Relaxed surfaces of Ag2BeGeTe4 (I-4)

Miller indices refer to the conventional cell with roughly a = 6.3 Å, c = 11.6 Å. A slab's termination, or an adsorbate's site, needn't be the most stable one. Unless it was free, the lattice is the bulk crystal's, which may come from another functional.

A (101) slab (6 Ag, 3 Be, 3 Ge and 12 Te atoms), relaxed in r2SCAN+rVV10 with the first 10 atoms held:
24
Lattice="6.2478 0 0 -3.1239 6.5717 0 0 0 30.0674" pbc="T T F"
Ag 3.124 2.543 11.874
Te 4.62 0.36 12.697
Be 0 5.087 13.248
Te 1.362 3.178 13.918
Ge 0 1.058 14.622
Te -1.496 5.637 15.093
Ag 3.124 3.602 15.996
Te 4.886 1.631 16.782
Ag 0 6.145 17.371
Te 1.496 3.961 18.194
Te 4.62 3.271 7.309
Te 1.381 6.031 8.189
Be 3.464 1.582 8.476
Ge 0.007 4.022 9.112
Te 1.512 1.937 9.744
Ag 2.964 6.389 10.385
Te -1.349 4.604 11.298
Be -0.013 2.132 18.74
Te 1.365 0.202 19.428
Ge 3.078 4.681 20.143
Te 4.64 2.597 20.568
Ag 3.42 0.137 21.185
Ag 0.152 3.911 21.969
Te 2.251 5.347 22.538

A (110) slab (12 Ag, 6 Be, 6 Ge and 24 Te atoms), relaxed in r2SCAN+rVV10:
48
Lattice="8.8357 0 0 0 11.5636 0 0 0 27.6535" pbc="T T F"
Te 2.819 10.014 7.353
Te 6.763 4.576 7.553
Ag 0.967 0.128 8.118
Te 4.573 0.944 8.68
Te 0.301 7.197 8.807
Ge 6.312 2.792 9.345
Be 7.181 5.727 9.512
Ge 2.314 8.777 9.548
Te 4.3 7.03 9.621
Te 8.712 1.698 9.897
Ag 2.695 2.358 9.992
Ag 6.828 8.113 9.981
Ag 4.342 0.251 11.346
Ag 8.827 5.985 11.324
Te 6.401 4.439 11.526
Te 2.011 10.319 11.625
Be 8.793 0.062 11.679
Te 2.376 4.481 11.707
Be 4.398 5.873 11.743
Te 6.736 10.298 11.672
Te 0.152 1.347 13.799
Te 4.488 7.237 13.782
Ag 2.117 8.653 13.788
Ge 6.62 8.773 13.797
Te 4.348 1.455 13.872
Ag 6.718 2.872 13.865
Ge 2.216 2.991 13.856
Te 8.683 7.129 13.855
Be 4.437 0.091 15.911
Te 6.459 10.263 15.946
Te 2.1 4.516 15.981
Te 6.825 4.537 16.028
Be 0.043 5.843 15.975
Te 2.435 10.221 16.128
Ag 0.009 0.204 16.33
Ag 4.494 6.033 16.308
Ag 2.008 2.331 17.672
Ag 6.141 8.14 17.662
Te 0.124 7.48 17.756
Te 4.535 1.248 18.032
Ge 6.521 2.995 18.106
Be 1.655 11.508 18.141
Ge 2.524 8.574 18.308
Te 8.535 1.415 18.847
Te 4.263 6.726 18.973
Ag 7.869 5.909 19.535
Te 2.073 10.358 20.1
Te 6.017 4.232 20.301

A (101) slab (12 Ag, 6 Be, 6 Ge and 24 Te atoms), relaxed in r2SCAN+rVV10 with the first 22 atoms held:
48
Lattice="7.2764 0 0 -1.9119 11.2854 0 0 0 30.8903" pbc="T T F"
Te 2.058 0.53 12.108
Te 4.74 6.172 12.108
Ag 0.956 3.004 12.697
Ag 3.638 8.647 12.697
Te 5.618 2.591 13.52
Te 1.023 8.233 13.52
Be 4.594 4.734 14.071
Be 0 10.377 14.071
Te 2.286 4.323 14.741
Te 4.968 9.966 14.741
Ge 5.55 0.821 15.445
Ge 0.956 6.463 15.445
Te 3.051 0.206 15.916
Te 5.733 5.849 15.916
Ag 1.912 2.55 16.819
Ag 4.594 8.193 16.819
Te 6.652 1.805 17.604
Te 2.058 7.447 17.604
Ag 5.55 4.279 18.194
Ag 0.956 9.922 18.194
Te 2.935 3.866 19.016
Te 5.618 9.508 19.016
Te 0.921 1.127 8.041
Te 3.632 6.976 8.056
Ag 3.499 0.849 8.882
Te 5.029 3.181 8.93
Te 0.178 8.599 8.985
Be 0.118 3.029 9.228
Be 2.536 8.673 9.261
Ge 3.682 5.234 9.924
Ge -1.028 10.681 10.015
Te 1.176 4.655 10.495
Te 3.648 10.349 10.489
Ag 4.522 1.597 11.293
Ag -0.057 7.06 11.269
Be 6.488 0.345 19.597
Be 1.971 6 19.617
Te -0.379 5.604 20.184
Te 2.251 11.279 20.252
Ge 5.515 7.703 20.947
Ge 2.887 2.196 21.035
Te 0.321 1.648 21.352
Te 3.087 6.99 21.509
Ag 1.483 9.212 21.82
Ag 5.849 3.825 21.934
Ag -0.938 10.745 22.627
Te -0.672 8.228 23.239
Te 3.678 3.028 23.257

A (112) slab (6 Ag, 3 Be, 3 Ge and 12 Te atoms), relaxed in r2SCAN+rVV10 with the first 8 atoms held:
24
Lattice="7.2764 0 0 0 8.8357 0 0 0 22.4992" pbc="T T F"
Be 4.594 0 10.71
Ge 0.956 2.209 10.71
Ag 4.594 4.418 10.71
Ag 0.956 6.627 10.71
Te 2.286 0.095 11.49
Te 5.733 2.021 11.461
Te 5.618 6.815 11.612
Te 2.058 4.323 11.789
Ge 3.939 6.858 6.699
Be 0.223 4.619 7.842
Te 1.551 6.515 7.907
Ag 0.118 8.747 7.948
Te 5.203 4.84 7.959
Te 1.155 2.451 8.089
Ag 3.855 2.575 8.206
Te 4.75 0.021 8.303
Be 1.878 4.304 14.207
Ge 5.542 6.593 14.232
Ag 1.807 8.715 14.224
Ag 5.43 2.167 14.273
Te 3.037 6.338 15.041
Te 2.832 2.292 15.111
Te 6.847 4.469 15.093
Te 6.577 8.684 15.379

A (103) slab (8 Ag, 4 Be, 4 Ge and 16 Te atoms), relaxed in r2SCAN+rVV10 with the first 12 atoms held:
32
Lattice="6.2478 0 0 -3.1239 11.0117 0 0 0 27.0741" pbc="T T F"
Te 4.62 5.286 11.296
Ag 3.124 7.589 11.673
Te -1.362 9.666 12.19
Ag 0 0.754 12.493
Te 1.628 2.968 12.726
Ge 0 4.931 13.313
Te 1.362 7.12 13.761
Be 0 9.107 14.133
Te 1.496 10.981 14.576
Ag 3.124 2.272 14.953
Te 4.886 4.349 15.47
Ag 3.124 6.449 15.774
Te 3.938 5.997 7.407
Te -1.445 10.076 7.863
Be 3.462 8.119 8.364
Te 2.112 4.16 8.576
Ag 0.148 0.898 8.975
Ag -0.082 5.707 9.049
Te 1.449 8.02 9.546
Ge 0.041 10.158 10.053
Te 4.356 1.454 10.522
Be 2.992 3.586 10.783
Te -1.55 8.728 15.956
Ge 3.097 10.702 16.646
Te 1.387 1.847 17.025
Be 0.025 3.793 17.457
Ag 0.426 8.3 17.761
Te 1.399 5.754 17.931
Ag 3.607 1.279 18.446
Ge 3.904 6.084 18.586
Te 2.047 10.131 18.907
Te 4.704 3.654 19.252
